Relaxed structures from a DFT study of one Ti atom on free-standing monolayer h-BN with a six-atom hole (one ring) whose 6 rim atoms each carry one H

They can include metastable forms and reference structures, such as a clean host or a free molecule. Learned potentials proposed many of the starting structures, and made any amorphous part.

A slab (B33H6N33Ti), relaxed in r2SCAN+rVV10:
73
Lattice="14.9964 0 0 -7.4982 12.9873 0 0 0 14" pbc="T T F"
H 5.686 11.955 5.83
N 4.928 11.504 6.325
B 4.977 10.066 6.52
B 3.718 12.265 6.549
N 11.239 0.723 6.64
N 6.238 9.373 6.632
H 7.503 11.295 6.558
B 9.986 1.447 6.75
B 6.244 7.929 6.746
N 3.735 9.366 6.675
B 2.489 10.093 6.727
N 2.49 11.541 6.711
N 8.745 0.722 6.797
H 13.502 0.827 6.76
B 12.466 1.452 6.761
N 9.996 2.885 6.812
B 8.746 3.611 6.848
B 11.244 3.608 6.847
B 7.499 5.775 6.849
N 4.995 7.211 6.781
N 7.496 7.218 6.817
B 3.743 7.926 6.776
B 8.748 7.942 6.844
N 1.247 9.376 6.819
B 7.49 10.087 6.815
B 1.243 12.265 6.801
N 6.255 0.723 6.926
B 7.498 1.445 6.868
N 7.5 2.888 6.87
N 12.493 2.873 6.866
B -1.248 3.608 6.949
B 6.252 3.611 6.899
N 11.246 5.048 6.871
N -1.253 5.052 6.921
N 3.753 5.052 6.918
N 6.251 5.053 6.868
N 8.747 5.052 6.857
B -2.5 5.771 6.893
B 0 5.77 6.928
B 2.5 5.771 6.911
B 4.999 5.771 6.859
B 9.997 5.774 6.863
N -2.499 7.212 6.893
N 0 7.213 6.897
N 2.497 7.212 6.853
N 9.997 7.215 6.867
B -3.747 7.934 6.889
B -1.25 7.934 6.897
B 1.247 7.932 6.858
N -3.742 9.372 6.914
N -1.247 9.377 6.9
N 8.746 9.384 6.857
B -4.992 10.096 6.935
B -2.497 10.098 6.927
B -0.002 10.098 6.865
N 0.002 11.543 6.868
B -1.245 12.265 6.92
N 3.759 0.729 7.023
B 5.009 1.447 6.972
B 2.535 1.461 7.047
N 0.001 2.945 7.042
N 2.511 2.887 7.027
N 5.006 2.889 6.952
B 1.253 3.613 7.015
B 3.758 3.613 6.97
N 1.254 5.055 6.953
N -4.94 11.512 7.025
N -2.487 11.543 6.954
B -3.737 12.262 7.008
H 1.5 0.862 7.076
H 0.007 1.941 7.114
H -5.808 12.02 7.077
Ti 6.372 11.816 8.17

A slab (B33H6N33Ti, net moment 2 μB), relaxed in r2SCAN+rVV10:
73
Lattice="14.9964 0 0 -7.4982 12.9873 0 0 0 14" pbc="T T F"
N 3.752 0.728 5.909
H 1.493 0.863 5.862
B 5.003 1.446 5.939
B 2.528 1.461 5.893
H -0.002 1.946 5.901
N 2.505 2.886 5.91
N 5 2.888 5.949
N 12.488 2.889 5.946
N -0.002 2.95 5.897
B -1.253 3.618 5.917
B 1.249 3.616 5.907
B 3.753 3.611 5.94
N -1.256 5.058 5.909
N 1.251 5.058 5.916
N 11.242 5.052 5.929
B -2.504 5.775 5.914
B -0.003 5.773 5.911
B 2.498 5.773 5.949
B 9.994 5.771 5.938
N -2.502 7.214 5.905
N -0.005 7.214 5.91
N 9.996 7.211 5.928
B -3.75 7.933 5.913
B -1.253 7.935 5.906
B 1.241 7.932 5.939
B 8.748 7.927 5.949
N -3.747 9.372 5.907
N -1.254 9.377 5.909
N 1.234 9.372 5.942
N 8.745 9.372 5.943
B -4.992 10.095 5.914
B -2.501 10.099 5.91
B -0.009 10.098 5.939
N -4.945 11.512 5.894
N -2.493 11.543 5.915
H -5.815 12.014 5.896
B -3.743 12.262 5.904
B -1.251 12.266 5.948
N 6.249 0.723 5.959
N 8.742 0.723 6.015
N 11.241 0.739 6.04
H 13.498 0.86 5.999
B 7.494 1.445 5.984
B 9.986 1.452 6.012
B 12.467 1.466 5.996
N 7.495 2.887 5.973
N 9.991 2.89 5.974
B 6.248 3.608 5.966
B 8.742 3.61 5.969
B 11.238 3.614 5.951
N 6.247 5.049 5.973
N 8.745 5.05 5.955
N 3.749 5.052 5.959
B 4.997 5.769 5.983
B 7.496 5.767 5.968
N 2.496 7.214 5.97
N 4.997 7.211 6.014
N 7.498 7.209 5.973
B 3.744 7.922 6.026
B 6.25 7.923 6.011
N 6.26 9.367 6.038
B 2.475 10.088 6.047
B 7.502 10.065 5.994
H 7.493 11.261 5.995
N -0.004 11.543 5.97
B 1.234 12.27 6.026
N 3.742 9.372 6.075
B 5.007 10.079 6.127
N 2.488 11.543 6.076
B 3.733 12.285 6.128
N 4.935 11.508 6.25
H 5.805 12.011 6.32
Ti 3.667 10.776 8.138

A slab (B33H6N33Ti, net moment 2 μB), relaxed in r2SCAN+rVV10:
73
Lattice="14.9964 0 0 -7.4982 12.9873 0 0 0 14" pbc="T T F"
H -5.72 11.939 5.828
N -4.954 11.509 6.329
B -3.733 12.272 6.527
N 3.734 0.723 6.64
H 1.437 0.856 6.571
B -5.008 10.082 6.557
N -3.767 9.38 6.72
N 8.725 9.379 6.652
B -2.513 10.103 6.737
N -2.506 11.545 6.684
N 6.228 0.727 6.791
B 2.49 1.448 6.827
B 4.982 1.45 6.756
N 4.971 2.889 6.829
N 7.474 7.221 6.826
N 9.973 7.22 6.809
B -3.771 7.938 6.812
B 8.725 7.931 6.762
N -1.271 9.385 6.829
B 7.481 10.077 6.777
H 7.503 11.287 6.775
B -1.263 12.272 6.787
N 8.719 0.73 6.933
B 7.473 1.451 6.872
N 2.471 2.888 6.873
N 7.47 2.893 6.881
B 3.719 3.611 6.858
B 6.22 3.613 6.862
B 8.717 3.616 6.914
N 1.227 5.066 6.93
N 3.724 5.056 6.882
N 6.222 5.056 6.87
N 8.72 5.058 6.883
N 11.217 5.062 6.941
B -2.527 5.783 6.934
B -0.025 5.782 6.942
B 2.475 5.782 6.904
B 4.972 5.777 6.877
B 7.47 5.776 6.861
B 9.97 5.778 6.881
N -2.525 7.224 6.88
N -0.024 7.226 6.913
N 2.476 7.224 6.907
N 4.976 7.222 6.886
B -1.272 7.943 6.877
B 1.226 7.945 6.91
B 3.724 7.943 6.908
B 6.224 7.941 6.862
N 1.226 9.387 6.911
N 3.724 9.383 6.939
N 6.236 9.39 6.884
B -0.02 10.107 6.869
B 2.476 10.108 6.944
N -0.021 11.55 6.865
B 1.224 12.273 6.927
B 9.963 1.455 6.989
N 9.966 2.897 6.969
N 12.46 2.898 7.045
N -0.027 2.96 7.045
B -1.278 3.626 7.028
B 1.225 3.622 6.953
B 11.213 3.622 6.99
N -1.28 5.068 6.971
B 4.971 10.109 6.969
N 2.468 11.552 6.971
B 3.717 12.272 7.038
N 11.214 0.738 7.051
H 13.473 0.875 7.11
B 12.438 1.472 7.075
H -0.033 1.954 7.099
N 4.922 11.522 7.067
H 5.788 12.029 7.142
Ti -5.959 12.587 8.172

A slab (B33H6N33Ti), relaxed in r2SCAN+rVV10:
73
Lattice="14.9964 0 0 -7.4982 12.9873 0 0 0 14" pbc="T T F"
H 5.553 11.765 5.841
H 13.47 0.905 6.191
H 0.003 1.991 6.595
N 0.007 2.987 6.732
N 4.98 11.524 6.667
N 11.24 0.722 6.768
B 12.516 1.438 6.811
N 12.508 2.892 6.847
B -1.253 3.638 6.841
B 3.719 12.282 6.768
N 8.749 0.732 6.943
B 10 1.453 6.88
N 2.506 2.898 6.932
N 10.004 2.895 6.928
B 1.254 3.639 6.881
B 11.261 3.613 6.922
B 4.994 10.077 6.923
N 2.495 11.553 6.928
H -5.816 11.985 6.856
N 3.748 0.739 7.004
N 6.252 0.735 7.013
H 1.475 0.874 7.039
B 2.532 1.478 6.988
B 5.007 1.458 7
B 7.502 1.456 6.981
N 5.004 2.899 6.985
N 7.504 2.898 6.98
B 3.759 3.625 6.969
B 6.258 3.621 6.991
B 8.757 3.619 6.973
N -1.249 5.076 6.962
N 1.258 5.075 6.981
N 3.756 5.065 6.991
N 6.255 5.063 7.001
N 8.753 5.062 7.004
N 11.252 5.06 6.985
B -2.497 5.787 7.012
B 0.002 5.79 7.002
B 2.505 5.787 7.014
B 5.006 5.784 7.003
B 7.506 5.785 7.021
B 10.004 5.784 7.015
N 5.003 7.227 7.012
B 3.751 7.94 7.038
B 6.254 7.948 7.033
N 3.745 9.384 7.009
B 2.495 10.11 6.993
N -4.94 11.514 7.013
N 0.002 11.557 7.048
B -3.742 12.271 7.038
B 1.245 12.28 6.977
N -2.495 7.227 7.077
N 0.004 7.231 7.061
N 2.503 7.228 7.052
N 7.501 7.228 7.052
N 9.999 7.228 7.054
B -3.744 7.944 7.094
B -1.247 7.949 7.084
B 1.251 7.949 7.061
B 8.75 7.956 7.076
N -3.739 9.382 7.129
N -1.245 9.392 7.1
N 1.252 9.392 7.051
N 6.244 9.396 7.054
N 8.743 9.399 7.148
B -4.991 10.097 7.109
B -2.496 10.111 7.11
B 0.001 10.113 7.069
N -2.491 11.557 7.091
B -1.246 12.278 7.055
B 7.489 10.118 7.289
Ti 6.703 12.633 7.489
H 7.503 11.035 8.159

A slab (B33H6N33Ti), relaxed in r2SCAN+rVV10:
73
Lattice="14.9964 0 0 -7.4982 12.9873 0 0 0 14" pbc="T T F"
H 1.689 0.983 5.842
Ti -6.796 12.479 6.507
B 2.489 1.429 6.715
N 2.485 2.873 6.859
B 1.249 3.618 6.902
B 3.731 3.601 6.931
N -1.265 5.053 6.919
N 1.242 5.06 6.88
B -0.011 5.772 6.9
B 2.49 5.774 6.914
N -0.014 7.214 6.908
N 2.486 7.214 6.931
B -1.261 7.932 6.938
B 1.237 7.934 6.924
N 1.233 9.376 6.946
B -0.012 10.098 6.945
N 3.737 0.711 6.951
N 6.235 0.72 6.992
N 8.732 0.722 7.015
H 13.501 0.842 6.976
B 4.986 1.443 6.971
B 7.483 1.445 7.002
B 9.977 1.445 7.039
B 12.45 1.456 7.024
N 4.985 2.884 6.954
N 7.484 2.886 7.005
N 9.982 2.886 7.023
N 12.482 2.878 7.009
N -0.003 2.953 7.002
B -1.258 3.612 6.975
B 6.233 3.609 6.986
B 8.731 3.61 7.017
B 11.229 3.608 7.011
N 3.736 5.047 6.954
N 11.233 5.048 6.996
N 6.236 5.051 7.004
N 8.734 5.051 7.028
B -2.513 5.77 6.954
B 4.985 5.773 6.993
B 7.483 5.776 7.035
B 9.983 5.77 7.027
N -2.512 7.212 6.96
N 4.987 7.216 7.023
B -3.76 7.927 7.029
B 3.735 7.932 6.996
N -1.262 9.376 6.955
N 3.726 9.369 7.044
B -2.506 10.095 7.012
B 2.482 10.095 7.005
N -2.503 11.54 6.994
N -0.013 11.542 6.953
N 2.473 11.54 7.025
B -1.255 12.267 6.967
B 1.233 12.264 6.991
N 11.232 0.722 7.077
N 7.487 7.218 7.08
N 9.987 7.212 7.064
B 6.236 7.947 7.085
B 8.737 7.935 7.128
N -3.755 9.373 7.077
B -3.727 12.275 7.08
B 3.719 12.255 7.126
H 0.028 1.959 7.161
N 6.237 9.388 7.16
N 8.75 9.375 7.239
B -4.999 10.068 7.236
B 4.974 10.085 7.165
B 7.492 10.122 7.195
N -4.974 11.54 7.333
N 4.907 11.501 7.273
H 5.772 11.995 7.407
H 7.478 11.215 7.813
H -5.47 11.917 8.158

A slab (B33H6N33Ti, net moment 2 μB), relaxed in r2SCAN+rVV10:
73
Lattice="14.9964 0 0 -7.4982 12.9873 0 0 0 14" pbc="T T F"
H 5.818 11.99 5.815
H 7.521 11.259 6.035
N 6.273 9.371 6.147
B 7.522 10.067 6.135
N 4.973 11.521 6.103
B 6.271 7.926 6.235
N 3.767 9.377 6.238
N 8.765 9.376 6.227
B 2.512 10.098 6.233
B 5.015 10.084 6.154
N 2.498 11.539 6.197
B 3.737 12.262 6.174
N 8.767 0.724 6.303
N 11.268 0.719 6.301
B 7.519 1.448 6.339
B 10.01 1.449 6.33
N 6.273 5.053 6.343
N 8.772 5.052 6.338
B 5.023 5.773 6.34
B 7.523 5.77 6.317
B 10.021 5.775 6.333
N -2.478 7.222 6.33
N 0.022 7.224 6.345
N 2.522 7.221 6.329
N 5.021 7.215 6.288
N 7.521 7.213 6.268
N 10.02 7.216 6.304
B -3.726 7.939 6.307
B -1.228 7.942 6.327
B 1.27 7.94 6.318
B 3.77 7.935 6.288
B 8.771 7.931 6.267
N -3.725 9.378 6.296
N -1.229 9.384 6.31
N 1.267 9.381 6.277
B -4.972 10.101 6.283
B -2.478 10.105 6.314
B 0.018 10.104 6.293
N -4.926 11.518 6.336
N -2.473 11.549 6.335
N 0.016 11.547 6.294
B -1.23 12.27 6.33
B 1.259 12.267 6.267
N 3.775 0.733 6.409
N 6.273 0.727 6.35
H 13.547 0.841 6.398
B 5.028 1.451 6.387
N 5.026 2.892 6.393
N 7.523 2.889 6.355
N 10.022 2.888 6.366
N 12.521 2.902 6.421
B 3.78 3.617 6.415
B 6.275 3.612 6.366
B 8.772 3.61 6.355
B 11.273 3.616 6.38
N -1.229 5.07 6.398
N 1.278 5.067 6.413
N 3.776 5.058 6.383
N 11.269 5.057 6.358
B -2.477 5.782 6.361
B 0.024 5.783 6.389
B 2.525 5.78 6.376
H -5.796 12.021 6.356
B -3.723 12.268 6.364
H 1.517 0.87 6.496
B 2.552 1.468 6.46
B 12.508 1.468 6.455
N 2.532 2.894 6.462
N 0.025 2.963 6.519
B -1.226 3.63 6.451
B 1.275 3.625 6.471
H 0.027 1.959 6.571
Ti 5.065 12.811 8.185

A slab (B33H6N33Ti), relaxed in r2SCAN+rVV10:
73
Lattice="14.9964 0 0 -7.4982 12.9873 0 0 0 14" pbc="T T F"
H 5.706 11.846 5.751
N 4.989 11.535 6.435
H -5.845 11.968 6.432
B 3.738 12.284 6.516
N 3.758 0.748 6.63
N 6.256 0.742 6.621
N 8.751 0.742 6.591
N 11.248 0.742 6.564
B 5.01 1.466 6.628
B 7.499 1.467 6.607
B 9.987 1.471 6.581
N 5.008 2.908 6.635
N 7.504 2.908 6.609
N 10 2.907 6.605
B 6.255 3.633 6.624
B 8.748 3.636 6.61
B 11.243 3.637 6.638
N 3.756 5.07 6.648
N 6.255 5.072 6.629
N 8.752 5.073 6.621
N 11.249 5.072 6.633
B 5.005 5.792 6.63
B 7.503 5.802 6.636
B 9.998 5.803 6.62
N -2.492 7.231 6.643
N 2.499 7.229 6.644
N 4.999 7.229 6.615
N 10 7.239 6.615
B 3.749 7.94 6.624
B -3.744 7.953 6.631
B -1.246 7.955 6.647
B 1.252 7.952 6.642
B 6.253 7.958 6.636
B 8.748 7.982 6.645
N -3.733 9.388 6.635
N -1.241 9.397 6.64
N 1.252 9.397 6.624
N 3.739 9.382 6.598
N 6.24 9.39 6.641
B -4.994 10.102 6.63
B -2.495 10.117 6.637
B 0.002 10.118 6.632
B 2.499 10.11 6.597
B 5 10.062 6.554
N -4.944 11.526 6.577
N -2.489 11.563 6.642
N 0.007 11.564 6.63
N 2.505 11.563 6.588
B -3.747 12.279 6.614
B -1.247 12.284 6.633
B 1.249 12.285 6.607
H 1.501 0.875 6.72
B 2.538 1.479 6.679
B 12.456 1.485 6.683
N 2.513 2.905 6.69
N 12.496 2.9 6.69
N 0.008 2.966 6.744
B -1.24 3.635 6.712
B 1.26 3.636 6.709
B 3.762 3.632 6.656
N -1.248 5.073 6.682
N 1.257 5.075 6.683
B -2.496 5.794 6.653
B 0.005 5.792 6.676
B 2.505 5.79 6.659
N 0.004 7.234 6.657
N 7.502 7.237 6.658
N 8.752 9.411 6.681
H 13.512 0.889 6.769
H 0.025 1.96 6.772
B 7.498 10.18 6.921
Ti 6.707 12.106 7.622
H 7.483 10.579 8.249

A slab (B33H6N33Ti), relaxed in r2SCAN+rVV10:
73
Lattice="14.9964 0 0 -7.4982 12.9873 0 0 0 14" pbc="T T F"
H 2.084 1.191 5.749
Ti -6.345 12.741 6.38
B 2.428 1.402 7.077
H 7.467 11.254 7.241
N 11.22 0.722 7.345
H 13.484 0.86 7.327
N 2.467 2.873 7.315
N 4.974 2.877 7.343
N 3.725 9.368 7.334
N 6.233 9.37 7.33
B 7.479 10.043 7.331
B 2.475 10.094 7.339
B 4.966 10.095 7.315
N 2.471 11.537 7.338
N 4.922 11.51 7.3
H 5.785 12.028 7.283
B 3.716 12.259 7.326
N 3.741 0.707 7.354
N 6.232 0.713 7.389
N 8.724 0.716 7.369
B 4.974 1.435 7.363
B 7.474 1.437 7.381
B 9.966 1.441 7.367
B 12.443 1.456 7.357
N -0.015 2.94 7.424
N 7.473 2.88 7.381
N 9.97 2.882 7.385
N 12.466 2.879 7.391
B -1.266 3.6 7.396
B 1.243 3.61 7.369
B 3.707 3.583 7.355
B 6.216 3.595 7.371
B 8.718 3.599 7.39
B 11.218 3.604 7.389
N -1.275 5.048 7.365
N 3.723 5.039 7.388
N 6.224 5.041 7.387
N 8.723 5.043 7.402
N 11.221 5.045 7.39
N 1.231 5.059 7.366
B -2.521 5.764 7.374
B -0.019 5.766 7.366
B 2.478 5.767 7.371
B 4.968 5.755 7.388
B 7.47 5.756 7.4
B 9.973 5.76 7.403
N -2.524 7.21 7.374
N -0.023 7.212 7.362
N 2.478 7.212 7.361
N 4.975 7.205 7.378
N 7.475 7.205 7.406
N 9.975 7.206 7.417
B -3.77 7.925 7.396
B -1.269 7.929 7.37
B 1.228 7.93 7.357
B 3.724 7.927 7.358
B 6.221 7.917 7.377
B 8.726 7.912 7.428
N -3.772 9.374 7.412
N -1.27 9.372 7.378
N 1.228 9.373 7.351
N 8.727 9.369 7.445
B -2.511 10.095 7.403
B -0.018 10.094 7.363
N -2.501 11.532 7.401
N -0.016 11.536 7.363
B -3.72 12.285 7.445
B -1.257 12.263 7.379
B 1.228 12.26 7.356
B -5.013 10.081 7.488
H 0.054 1.94 7.571
N -4.99 11.539 7.568
H -5.618 12.007 8.251

A slab (B33H6N33Ti), relaxed in r2SCAN+rVV10:
73
Lattice="14.9964 0 0 -7.4982 12.9873 0 0 0 14" pbc="T T F"
Ti -6.393 11.825 5.832
H 13.482 0.873 6.936
H -0.021 1.953 6.884
H 5.793 12.033 6.933
N 11.223 0.74 6.981
B 9.973 1.459 7.03
B 12.447 1.472 6.958
N 9.976 2.901 7.049
N 12.471 2.899 6.974
N -0.015 2.957 6.956
B -1.267 3.625 6.985
B 11.224 3.624 7.03
N -1.268 5.067 7.047
N 4.926 11.524 6.982
N 2.473 11.555 7.048
B 3.723 12.274 6.997
N 8.727 0.735 7.075
B 7.484 1.457 7.132
N 2.489 2.885 7.132
N 7.482 2.9 7.131
B 1.234 3.621 7.05
B 8.73 3.623 7.101
N 1.239 5.064 7.079
N 3.736 5.06 7.129
N 6.235 5.064 7.145
N 8.732 5.064 7.133
N 11.229 5.064 7.082
B -2.514 5.783 7.088
B -0.014 5.782 7.072
B 2.485 5.783 7.107
B 4.985 5.786 7.138
B 9.983 5.783 7.141
N -2.511 7.224 7.146
N -0.014 7.225 7.102
N 2.484 7.224 7.108
N 4.985 7.227 7.135
B -1.261 7.944 7.141
B 1.235 7.946 7.103
B 3.733 7.946 7.113
N 1.233 9.388 7.1
N 3.728 9.384 7.089
N 6.236 9.396 7.149
B -0.013 10.11 7.134
B 2.482 10.11 7.075
B 4.978 10.108 7.071
N -0.017 11.554 7.131
B 1.231 12.277 7.081
N 6.237 0.733 7.201
H 1.481 0.837 7.232
B 2.517 1.463 7.235
B 4.996 1.459 7.249
N 4.986 2.897 7.187
B 3.738 3.62 7.152
B 6.236 3.623 7.153
B 7.483 5.787 7.152
N 7.486 7.23 7.185
N 9.987 7.223 7.218
B -3.757 7.938 7.222
B 6.234 7.953 7.16
N -1.261 9.388 7.179
B 7.492 10.099 7.189
B -1.258 12.277 7.197
B 8.738 7.94 7.255
N -3.749 9.377 7.323
B -2.504 10.105 7.27
N -2.505 11.553 7.286
N 3.743 0.735 7.358
N 8.744 9.385 7.369
H 7.48 11.307 7.449
B -3.733 12.277 7.448
B -4.991 10.078 7.479
N -4.942 11.516 7.672
H -5.7 11.966 8.168

A slab (B33H6N33Ti, net moment 2 μB), relaxed in r2SCAN+rVV10:
73
Lattice="14.9964 0 0 -7.4982 12.9873 0 0 0 14" pbc="T T F"
Ti 5.967 12.57 5.83
H 1.516 0.87 6.848
H -5.796 12.023 6.81
N 3.774 0.733 6.913
B 2.551 1.467 6.889
H 0.024 1.948 6.881
N 2.529 2.893 6.924
N 0.019 2.954 6.934
B 1.27 3.621 6.947
N -4.93 11.517 6.89
B -3.725 12.267 6.924
N 6.269 0.725 7.038
B 5.025 1.45 6.979
N 5.023 2.892 7.002
B -1.233 3.616 7.026
B 3.776 3.616 6.981
N -1.236 5.061 7.046
N 1.272 5.063 7.004
N 3.771 5.057 7.033
B 0.016 5.777 7.033
B 2.518 5.777 7.04
N -3.733 9.378 7.029
B -4.98 10.104 6.995
B -2.484 10.103 7.024
N -2.476 11.547 6.995
B -1.233 12.268 7.043
B 7.515 1.446 7.103
N 7.518 2.888 7.094
N 10.017 2.884 7.149
N 12.517 2.881 7.108
B 6.271 3.611 7.06
B 8.768 3.608 7.114
B 11.269 3.606 7.12
N 6.268 5.053 7.091
N 8.766 5.051 7.105
N 11.264 5.051 7.093
B -2.483 5.776 7.071
B 5.018 5.772 7.093
B 7.518 5.771 7.113
B 10.016 5.772 7.097
N -2.485 7.219 7.066
N 0.016 7.22 7.061
N 2.516 7.219 7.095
N 7.514 7.216 7.147
N 10.012 7.217 7.086
B -3.733 7.938 7.062
B -1.235 7.939 7.062
B 1.263 7.938 7.098
B 8.764 7.936 7.109
N -1.235 9.382 7.06
N 1.262 9.38 7.147
N 8.752 9.385 7.084
B 0.012 10.102 7.104
N 0.013 11.545 7.108
N 8.76 0.722 7.185
B 10.006 1.444 7.224
B 12.499 1.442 7.161
N 5.015 7.214 7.167
B 3.762 7.933 7.165
B 6.263 7.926 7.213
B 2.504 10.098 7.243
B 7.506 10.072 7.194
H 7.484 11.284 7.198
B 1.255 12.267 7.19
N 11.254 0.717 7.345
N 3.758 9.374 7.26
N 6.262 9.374 7.325
N 2.497 11.54 7.297
H 13.551 0.852 7.424
B 4.998 10.076 7.426
B 3.724 12.266 7.46
N 4.943 11.502 7.664
H 5.707 11.93 8.17
